Relaxed structures: Pnma GdScO3(100) on Fd-3m Ge(110)

1 cell of GdScO3(100) on 2 of Ge(110), with [001] along [001]; the film is strained by +3.8% and +1.2% in the plane and −1.5% along its normal. The learned potential PET-MAD placed the film on the substrate, for up to three pairs of terminations. DFT then relaxed up to 6 Å on each side of the interface, with the rest of the substrate held and the rest of the film rigid, and the same atoms of each slab alone.

The interface (14 Gd, 44 Ge, 4 H, 42 O and 14 Sc atoms), relaxed in r2SCAN+rVV10:
118
Lattice="0 5.658 0 -8.0016 0 0 0 0 56" pbc="T T F"
H -7.991 1.942 7.293
H -3.99 1.942 7.293
H -6 5.136 7.29
H -1.999 5.136 7.29
Ge -7.998 2.852 8.535
Ge -3.997 2.852 8.535
Ge -5.997 4.229 8.535
Ge -1.997 4.229 8.535
Ge -5.998 0.001 10.507
Ge -1.997 0.001 10.507
Ge -7.998 1.418 10.506
Ge -3.997 1.418 10.506
Ge -8 2.829 12.509
Ge -3.999 2.829 12.509
Ge -5.999 4.246 12.509
Ge -1.998 4.246 12.509
Ge -6.001 0 14.51
Ge -2 0 14.51
Ge -4.001 1.415 14.51
Ge 0 1.415 14.51
Ge -4.001 2.829 16.51
Ge 0 2.829 16.51
Ge -6.001 4.244 16.51
Ge -2 4.244 16.51
Ge -6.001 0 18.511
Ge -2 0 18.511
Ge -4.001 1.415 18.511
Ge 0 1.415 18.511
Ge -4.001 2.829 20.511
Ge 0 2.829 20.511
Ge -6.001 4.244 20.511
Ge -2 4.244 20.511
Ge -6.001 0 22.511
Ge -2 0 22.511
Ge -4.001 1.415 22.511
Ge 0 1.415 22.511
Ge -4 2.845 24.496
Ge 0 2.81 24.523
Ge -6.015 4.242 24.516
Ge -1.985 4.243 24.517
Ge -6 0.03 26.502
Ge -1.999 0.029 26.503
Ge -4 1.434 26.48
Ge -8.001 1.469 26.582
Ge -5.903 4.146 28.42
Ge -2.094 4.145 28.422
Ge -4 2.531 28.645
Ge -7.999 2.724 28.716
O -5.79 5.115 30.068
O -2.203 5.115 30.07
Gd -7.996 0.395 30.817
Gd -3.995 0.707 31.206
Sc -5.959 3.384 31.273
Sc -2.03 3.385 31.277
O -7.996 3.921 31.546
O -3.995 2.955 31.579
O -6.354 1.457 31.964
O -1.637 1.458 31.962
O -5.756 4.351 33.008
O -2.233 4.351 33.014
O -3.995 1.105 33.557
Gd -7.992 3.51 33.773
Sc -5.971 0.571 33.889
Sc -2.017 0.575 33.889
Gd -3.996 3.431 34.128
O -7.995 0.01 34.187
O -6.494 2.263 35.011
O -1.485 2.271 35.01
O -5.442 5.106 35.59
O -2.544 5.139 35.596
Gd -7.998 0.684 36.395
O -3.979 2.675 36.408
Sc -5.995 3.41 36.71
Sc -1.993 3.409 36.71
Gd -3.99 0.479 37.021
O -0.011 4.141 37.011
O -6.546 1.714 37.829
O -1.443 1.676 37.822
O -5.444 4.505 38.425
O -2.545 4.539 38.419
O -4.011 1.31 39.236
Gd -7.992 3.303 39.226
Sc -5.994 0.578 39.536
Sc -1.992 0.577 39.536
O -7.979 5.503 39.838
Gd -3.998 3.513 39.85
O -6.545 2.311 40.65
O -1.439 2.273 40.658
O -5.442 5.106 41.245
O -2.544 5.139 41.251
Gd -7.998 0.684 42.05
O -3.979 2.675 42.063
Sc -5.995 3.41 42.365
Sc -1.993 3.409 42.365
Gd -3.99 0.479 42.676
O -0.011 4.141 42.666
O -6.546 1.714 43.483
O -1.443 1.676 43.477
O -5.442 4.568 44.021
O -2.553 4.556 44.026
Gd -7.995 3.315 44.833
O -3.995 1.275 44.976
Sc -1.97 0.547 45.179
Sc -6.019 0.553 45.178
Gd -3.998 3.578 45.502
O -7.995 5.506 45.544
O -6.491 2.359 46.156
O -1.496 2.355 46.153
O -5.441 5.014 46.835
O -2.548 5.013 46.837
O -3.994 2.839 47.709
Gd -7.996 0.438 47.823
Sc -6.113 3.181 47.905
Sc -1.875 3.182 47.901
Gd -3.994 0.697 47.981
O -7.995 3.98 48.293
O -6.142 1.341 48.71
O -1.847 1.341 48.707

The strained slab of Pnma GdScO3(100) alone (14 Gd, 42 O and 14 Sc atoms), relaxed in r2SCAN+rVV10:
70
Lattice="0 5.658 0 -8.0016 0 0 0 0 32" pbc="T T F"
O -5.843 5.482 6.787
O -2.134 5.482 6.782
O -3.99 2.868 7.237
Gd -7.992 0.483 7.526
Sc -5.87 3.654 7.603
Sc -2.111 3.656 7.604
Gd -3.986 0.718 7.724
O -7.992 3.963 7.762
O -6.51 1.846 8.685
O -1.475 1.85 8.683
O -5.515 4.521 9.347
O -2.483 4.535 9.34
O -3.994 1.334 10.015
Gd -7.986 3.294 10.015
Sc -5.967 0.652 10.347
Sc -2.018 0.659 10.348
O -7.994 5.61 10.482
Gd -3.991 3.547 10.695
O -6.529 2.292 11.51
O -1.45 2.305 11.504
O -5.441 5.146 12.054
O -2.542 5.179 12.06
Gd -7.996 0.725 12.86
O -3.977 2.715 12.873
Sc -1.991 3.45 13.175
Sc -5.994 3.45 13.175
Gd -3.988 0.519 13.486
O -0.009 4.181 13.476
O -1.442 1.716 14.287
O -6.544 1.754 14.293
O -5.442 4.546 14.889
O -2.543 4.58 14.883
O -4.009 1.35 15.7
Gd -7.99 3.344 15.69
Sc -5.992 0.618 16
Sc -1.99 0.618 16
Gd -3.997 3.553 16.315
O -7.977 5.543 16.302
O -1.437 2.313 17.123
O -6.543 2.351 17.115
O -5.441 5.146 17.709
O -2.542 5.179 17.715
Gd -7.996 0.725 18.515
O -3.977 2.715 18.528
Sc -1.991 3.45 18.829
Sc -5.994 3.45 18.83
Gd -3.988 0.519 19.141
O -0.009 4.181 19.131
O -1.442 1.716 19.942
O -6.544 1.754 19.948
O -5.441 4.608 20.485
O -2.551 4.597 20.49
Gd -7.994 3.355 21.297
O -3.994 1.316 21.44
Sc -6.017 0.593 21.643
Sc -1.968 0.588 21.643
Gd -3.997 3.619 21.967
O -7.993 5.546 22.008
O -6.49 2.4 22.62
O -1.494 2.396 22.618
O -5.439 5.055 23.299
O -2.547 5.053 23.302
O -3.993 2.88 24.174
Gd -7.995 0.479 24.287
Gd -3.993 0.738 24.446
Sc -6.112 3.222 24.369
Sc -1.873 3.222 24.365
O -7.993 4.02 24.757
O -6.14 1.381 25.174
O -1.846 1.381 25.172
